Relaxed structures: ZnInN

In ZnInN, every Zn atom was replaced by Mg, Sr, Cd or Pb. Each began in the structure of ZnInN, and the atoms and the lattice relaxed within its symmetry.

ZnInN (P4/nmm), relaxed in rev-vdW-DF2 (VASP):
{"group": "P4/nmm", "origin": 2, "cell": {"a": 3.01, "c": 10.346}, "sites": [["In", "2c", 0.25, 0.25, 0.3451], ["N", "2c", 0.25, 0.25, 0.1214], ["Zn", "2c", 0.25, 0.25, 0.9042]]}

ZnInN (P4/nmm), relaxed in LDA (SIESTA):
{"group": "P4/nmm", "origin": 2, "cell": {"a": 2.945, "c": 10.09}, "sites": [["In", "2c", 0.25, 0.25, 0.3467], ["N", "2c", 0.25, 0.25, 0.1216], ["Zn", "2c", 0.25, 0.25, 0.9056]]}

MgInN (P4/nmm), relaxed in r2SCAN+rVV10 (VASP):
{"group": "P4/nmm", "origin": 2, "cell": {"a": 3.066, "c": 10.158}, "sites": [["In", "2c", 0.25, 0.25, 0.3343], ["Mg", "2c", 0.25, 0.25, 0.9057], ["N", "2c", 0.25, 0.25, 0.1204]]}

MgInN (P4/nmm), relaxed in rev-vdW-DF2 (VASP):
{"group": "P4/nmm", "origin": 2, "cell": {"a": 3.09, "c": 10.048}, "sites": [["In", "2c", 0.25, 0.25, 0.3418], ["Mg", "2c", 0.25, 0.25, 0.9036], ["N", "2c", 0.25, 0.25, 0.122]]}

MgInN (P4/nmm), relaxed in LDA (SIESTA):
{"group": "P4/nmm", "origin": 2, "cell": {"a": 3.061, "c": 9.799}, "sites": [["In", "2c", 0.25, 0.25, 0.3471], ["Mg", "2c", 0.25, 0.25, 0.9014], ["N", "2c", 0.25, 0.25, 0.1247]]}

SrInN (P4/nmm), relaxed in rev-vdW-DF2 (VASP):
{"group": "P4/nmm", "origin": 2, "cell": {"a": 3.879, "c": 8.296}, "sites": [["In", "2c", 0.25, 0.25, 0.4134], ["N", "2c", 0.25, 0.25, 0.162], ["Sr", "2c", 0.25, 0.25, 0.856]]}

SrInN (P4/nmm), relaxed in LDA (SIESTA):
{"group": "P4/nmm", "origin": 2, "cell": {"a": 3.803, "c": 8.166}, "sites": [["In", "2c", 0.25, 0.25, 0.4151], ["N", "2c", 0.25, 0.25, 0.162], ["Sr", "2c", 0.25, 0.25, 0.8559]]}

CdInN (P4/nmm), unstable to distortion according to a learned potential, relaxed in rev-vdW-DF2 (VASP):
{"group": "P4/nmm", "origin": 2, "cell": {"a": 3.48, "c": 8.714}, "sites": [["Cd", "2c", 0.25, 0.25, 0.8771], ["In", "2c", 0.25, 0.25, 0.3981], ["N", "2c", 0.25, 0.25, 0.1549]]}

CdInN (P4/nmm), unstable to distortion according to a learned potential, relaxed in LDA (SIESTA):
{"group": "P4/nmm", "origin": 2, "cell": {"a": 3.38, "c": 8.61}, "sites": [["Cd", "2c", 0.25, 0.25, 0.8783], ["In", "2c", 0.25, 0.25, 0.3989], ["N", "2c", 0.25, 0.25, 0.1545]]}

PbInN (P4/nmm), unstable to distortion according to a learned potential, relaxed in r2SCAN+rVV10 (VASP):
{"group": "P4/nmm", "origin": 2, "cell": {"a": 3.899, "c": 7.938}, "sites": [["In", "2c", 0.25, 0.25, 0.4177], ["N", "2c", 0.25, 0.25, 0.1516], ["Pb", "2c", 0.25, 0.25, 0.8588]]}

PbInN (P4/nmm), unstable to distortion according to a learned potential, relaxed in rev-vdW-DF2 (VASP):
{"group": "P4/nmm", "origin": 2, "cell": {"a": 3.913, "c": 8.034}, "sites": [["In", "2c", 0.25, 0.25, 0.4175], ["N", "2c", 0.25, 0.25, 0.1526], ["Pb", "2c", 0.25, 0.25, 0.8584]]}

PbInN (P4/nmm), unstable to distortion according to a learned potential, relaxed in LDA (SIESTA):
{"group": "P4/nmm", "origin": 2, "cell": {"a": 3.822, "c": 7.985}, "sites": [["In", "2c", 0.25, 0.25, 0.4215], ["N", "2c", 0.25, 0.25, 0.1557], ["Pb", "2c", 0.25, 0.25, 0.8551]]}
